Relaxed point defects in CdAlSbTe (R3m)

Each is one defect in a periodic cell, named by the atoms that it adds and removes. Nearby atoms may have rearranged, and its site needn't be the most stable one. Unless it was free, the lattice is the bulk crystal's, which may come from another functional.

One interstitial H atom (Al12Cd12HSb12Te12, charge +1), relaxed in r2SCAN:
49
Lattice="-8.9249 2.5764 -7.4258 -2.2312 -9.0174 -7.4258 -11.1561 1.2882 7.4258" pbc="T T T"
H -11.192 -6.51 -13.469
Sb -11.161 -6.483 -11.719
Al -11.156 -3.796 -11.178
Te -4.568 -7.682 -8.582
Te -15.621 -3.884 -8.557
Te -6.686 -3.895 -8.57
Te -8.908 -0.165 -8.581
Te -11.156 -3.891 -8.538
Cd -17.829 -5.217 -7.4
Cd -13.41 -5.167 -7.379
Cd -8.912 -5.172 -7.4
Cd -4.443 -5.119 -7.365
Cd -15.629 -1.319 -7.383
Cd -11.208 -1.315 -7.356
Cd -6.626 -1.341 -7.366
Sb -17.852 -5.17 -4.627
Sb -13.389 -5.182 -4.602
Sb -8.911 -5.178 -4.625
Sb -4.477 -5.172 -4.592
Sb -20.067 -1.334 -4.624
Sb -15.617 -1.316 -4.608
Sb -11.156 -1.338 -4.585
Sb -6.69 -1.341 -4.593
Sb -13.4 2.552 -4.585
Al -15.628 -6.458 -3.824
Al -11.135 -6.459 -3.843
Al -6.697 -6.466 -3.779
Al -17.831 -2.602 -3.795
Al -13.396 -2.609 -3.796
Al -8.92 -2.617 -3.782
Al -4.446 -2.6 -3.779
Al -15.624 1.253 -3.797
Al -11.243 1.204 -3.722
Al -6.602 1.202 -3.749
Te -11.07 -6.421 -1.177
Te -13.384 -2.583 -1.142
Te -8.921 -2.614 -1.134
Te -4.469 -2.604 -1.127
Te -15.6 1.25 -1.143
Te -11.155 1.263 -1.088
Te -6.696 1.258 -1.11
Cd -11.18 -3.86 0.029
Cd -8.93 -0.058 0.044
Cd -4.493 -0.064 0.069
Cd -13.393 -0.029 0.064
Sb -13.379 -0.032 2.841
Sb -8.925 -0.032 2.823
Al -11.144 -1.34 3.604
Cd -11.175 1.243 6.738

One interstitial H atom (Al12Cd12HSb12Te12, charge -1), loosely relaxed in r2SCAN:
49
Lattice="-8.9249 2.5764 -7.4258 -2.2312 -9.0174 -7.4258 -11.1561 1.2882 7.4258" pbc="T T T"
Sb -11.202 -6.47 -12.086
Al -11.173 -3.888 -11.303
Te -11.215 -3.815 -8.652
Te -4.498 -7.737 -8.606
Te -6.725 -3.888 -8.617
Te -8.945 -0.031 -8.605
Te -15.657 -3.825 -8.528
Cd -9.028 -5.221 -7.613
Cd -13.408 -5.169 -7.455
Cd -17.897 -5.162 -7.44
Cd -15.588 -1.273 -7.337
Cd -11.18 -1.288 -7.291
Sb -9.14 -5.279 -4.842
Sb -17.871 -5.137 -4.656
Sb -13.441 -5.116 -4.661
Sb -4.402 -5.073 -4.703
Sb -20.074 -1.322 -4.653
Sb -6.591 -1.282 -4.703
Sb -15.539 -1.247 -4.573
Sb -10.926 -1.396 -4.531
Sb -13.361 2.827 -4.529
Al -11.283 -6.519 -3.884
Al -13.261 -2.531 -3.851
Al -11.236 1.241 -3.904
Al -6.719 1.278 -3.881
Al -15.507 1.367 -3.854
Al -15.636 -6.408 -3.835
Al -17.799 -2.553 -3.845
Al -4.362 -2.523 -3.84
Al -6.791 -5.777 -3.682
Al -8.436 -2.969 -3.697
H -7.055 -4.067 -3.258
Te -11.191 -6.461 -1.222
Te -13.374 -2.564 -1.18
Te -4.44 -2.566 -1.159
Te -6.676 1.201 -1.23
Te -15.601 1.293 -1.183
Te -11.146 1.293 -1.21
Te -8.908 -2.63 -1.103
Cd -15.621 -3.863 -0.051
Cd -17.845 -0.009 -0.052
Cd -11.183 -3.898 -0.011
Cd -13.361 0.016 -0.001
Cd -8.95 -0.012 -0.027
Cd -0.03 -0.019 -0.021
Cd -4.472 -0.027 0.139
Sb -8.913 -0.073 2.765
Sb -13.308 0.041 2.782
Al -11.13 -1.327 3.592

One interstitial H atom (Al23Cd23HSb23Te23, atomic moments summing to 0.4 μB), relaxed in r2SCAN:
93
Lattice="0 2.5764 14.8517 13.3873 -2.5764 7.4258 11.1561 11.5937 0" pbc="T T T"
H 11.195 11.63 1.373
Sb 4.46 -0.005 2.801
Sb 6.69 3.86 2.799
Sb 8.928 7.73 2.809
Sb 13.389 7.726 2.806
Sb 11.153 11.588 3.351
Al 4.458 2.569 3.605
Al 8.919 2.578 3.612
Al 6.691 6.433 3.603
Al 11.154 6.435 3.612
Al 13.439 10.267 3.701
Te 11.084 -1.24 6.199
Te 4.472 2.57 6.258
Te 8.933 2.582 6.27
Te 13.385 2.592 6.272
Te 6.711 6.443 6.252
Te 11.161 6.434 6.262
Te 15.628 6.437 6.269
Te 13.442 10.276 6.342
Te 17.866 10.307 6.266
Te 8.882 10.28 6.358
Cd 2.245 1.289 7.435
Cd 6.704 1.285 7.437
Cd 15.601 1.295 7.443
Cd 17.855 5.149 7.443
Cd 4.478 5.159 7.397
Cd 8.928 5.156 7.446
Cd 13.394 5.164 7.448
Cd 11.166 9.001 7.432
Cd 11.169 1.297 7.451
Cd 15.673 8.995 7.484
Cd 20.089 9.009 7.459
Sb 2.236 1.288 10.215
Sb 6.695 1.286 10.22
Sb 11.153 1.291 10.235
Sb 15.616 1.282 10.229
Sb 4.486 5.169 10.17
Sb 8.922 5.157 10.229
Sb 13.391 5.153 10.229
Sb 17.855 5.155 10.227
Sb 11.158 8.991 10.205
Sb 20.081 9.019 10.243
Sb 15.629 9.007 10.26
Al 8.918 0.001 11.045
Al 2.257 3.884 10.96
Al 6.686 3.863 11.02
Al 11.151 3.871 11.031
Al 15.619 3.861 11.025
Al 8.92 7.728 11.048
Al 13.385 7.723 11.044
Al 11.154 11.565 10.984
Al 15.616 11.592 11.032
Al 13.38 0.059 11.13
Al 17.849 7.721 11.058
Al 22.252 7.692 11.14
Te 2.332 3.923 13.594
Te 11.158 11.513 13.622
Te 8.927 0.007 13.697
Te 6.682 3.874 13.675
Te 11.149 3.889 13.685
Te 15.626 3.871 13.68
Te 8.92 7.743 13.705
Te 13.39 7.733 13.702
Te 17.854 7.727 13.71
Te 15.627 11.595 13.69
Te 13.391 0.056 13.772
Cd 8.913 2.597 14.839
Cd 4.469 2.565 14.865
Cd 13.381 2.641 14.885
Cd 6.695 6.44 14.866
Cd 15.618 6.438 14.868
Cd 20.043 6.41 14.925
Cd 11.149 6.457 14.87
Cd 8.912 10.326 14.879
Cd 13.403 10.315 14.872
Cd 17.855 10.305 14.873
Cd 22.31 10.313 14.872
Sb 8.904 2.594 17.615
Sb 13.384 2.595 17.658
Sb 11.153 6.442 17.652
Sb 15.619 6.44 17.654
Sb 20.069 6.437 17.697
Sb 17.85 10.308 17.655
Sb 22.312 10.311 17.652
Al 11.126 1.307 18.411
Al 6.693 1.288 18.459
Al 17.838 5.144 18.476
Al 13.382 5.16 18.466
Al 15.619 9.011 18.464
Al 20.079 9.021 18.462
Te 17.844 5.148 21.133
Te 20.078 9.028 21.12
Cd 13.413 0.017 21.823
